Relaxed structures: RhCu5

One point defect at a time was put into RhCu5: Cu vacancy (next to 9 Cu and 3 Rh); Cu vacancy (next to 10 Cu and 2 Rh); Rh vacancy. The perfect cell has 24 atoms. Its lattice was held, and the atoms relaxed.

A neutral Cu vacancy (next to 9 Cu and 3 Rh) in RhCu5 (R32), 24-atom cell, relaxed in r2SCAN:
{"group": "R3", "cell": {"a": 8.868, "c": 12.646}, "sites": [["Cu", "3a", 0, 0, 0.333], ["Cu", "9b", 0.0003, 0.3328, 0.8334], ["Cu", "9b", 0.0016, 0.8359, 0.5007], ["Cu", "9b", 0.0016, 0.5006, 0.3325], ["Cu", "9b", 0.0027, 0.8352, 0.8322], ["Cu", "9b", 0.1658, 0.667, 0.8336], ["Cu", "9b", 0.167, 0.3342, 0.0008], ["Rh", "3a", 0, 0, 0.9995], ["Rh", "9b", 0.1696, 0.829, 0.3335]]}

A neutral Cu vacancy (next to 9 Cu and 3 Rh) in RhCu5 (R32), 24-atom cell, relaxed in PBEsol:
{"group": "R3", "cell": {"a": 8.831, "c": 12.597}, "sites": [["Cu", "3a", 0, 0, 0.3331], ["Cu", "9b", 0.0003, 0.3329, 0.8334], ["Cu", "9b", 0.0016, 0.5007, 0.3325], ["Cu", "9b", 0.0017, 0.8359, 0.5008], ["Cu", "9b", 0.0026, 0.8353, 0.8321], ["Cu", "9b", 0.1657, 0.6668, 0.8336], ["Cu", "9b", 0.1671, 0.3342, 0.0008], ["Rh", "3a", 0, 0, 0.9995], ["Rh", "9b", 0.1698, 0.8292, 0.3335]]}

A neutral Cu vacancy (next to 10 Cu and 2 Rh) in RhCu5 (R32), 24-atom cell, relaxed in r2SCAN:
23
Lattice="0 5.1201 4.2154 -4.4341 -2.56 4.2154 4.4341 -2.56 4.2154" pbc="T T T"
Cu 1.479 -0.011 2.117
Rh 0.005 -2.56 4.215
Rh 4.424 -2.56 4.215
Cu -2.217 -1.28 4.229
Cu 2.207 -1.276 4.245
Cu -0.002 -0.004 4.222
Cu 0 2.556 4.215
Rh 2.21 1.258 4.25
Cu -0.752 -3.838 6.323
Cu 1.483 -2.556 6.322
Cu -0.718 -1.27 6.345
Cu 3.696 -1.262 6.32
Cu -2.935 0 6.323
Cu -0.718 1.27 6.301
Cu 3.696 1.262 6.326
Cu 1.483 2.556 6.324
Cu -0.752 3.838 6.324
Cu 0 -2.556 8.432
Rh 2.21 -1.258 8.396
Cu -0.002 0.004 8.424
Cu -2.217 1.28 8.417
Cu 2.207 1.276 8.402
Cu 1.479 0.011 10.53

A neutral Cu vacancy (next to 10 Cu and 2 Rh) in RhCu5 (R32), 24-atom cell, relaxed in PBEsol:
23
Lattice="0 5.0984 4.1991 -4.4154 -2.5492 4.1991 4.4154 -2.5492 4.1991" pbc="T T T"
Cu 1.472 -0.009 2.108
Rh 0.004 -2.549 4.199
Rh 4.406 -2.549 4.199
Cu -2.208 -1.274 4.212
Cu 2.197 -1.27 4.229
Cu 0 -0.004 4.206
Rh 2.201 1.253 4.233
Cu 0.001 2.545 4.198
Cu -0.748 -3.822 6.299
Cu 1.476 -2.543 6.297
Cu -0.713 -1.264 6.32
Cu 3.678 -1.256 6.295
Cu -2.923 0 6.299
Cu -0.713 1.264 6.278
Cu 3.678 1.256 6.302
Cu 1.476 2.543 6.3
Cu -0.748 3.822 6.299
Cu 0.001 -2.545 8.399
Rh 2.201 -1.253 8.364
Cu 0 0.004 8.391
Cu -2.208 1.274 8.385
Cu 2.197 1.27 8.368
Cu 1.472 0.009 10.489

A neutral Rh vacancy in RhCu5 (R32), 24-atom cell, relaxed in r2SCAN:
{"group": "R32", "cell": {"a": 8.868, "c": 12.646}, "sites": [["Cu", "6c", 0, 0, 0.3308], ["Cu", "9e", 0, 0.335, 0.5], ["Cu", "9e", 0, 0.8338, 0.5], ["Cu", "18f", 0.0018, 0.8348, 0.8357], ["Cu", "18f", 0.0068, 0.5033, 0.6671], ["Rh", "9d", 0, 0.4998, 0]]}

A neutral Rh vacancy in RhCu5 (R32), 24-atom cell, relaxed in PBEsol:
{"group": "R32", "cell": {"a": 8.831, "c": 12.597}, "sites": [["Cu", "6c", 0, 0, 0.3309], ["Cu", "9e", 0, 0.3347, 0.5], ["Cu", "9e", 0, 0.8337, 0.5], ["Cu", "18f", 0.0017, 0.8348, 0.8357], ["Cu", "18f", 0.0067, 0.5032, 0.6671], ["Rh", "9d", 0, 0.4998, 0]]}
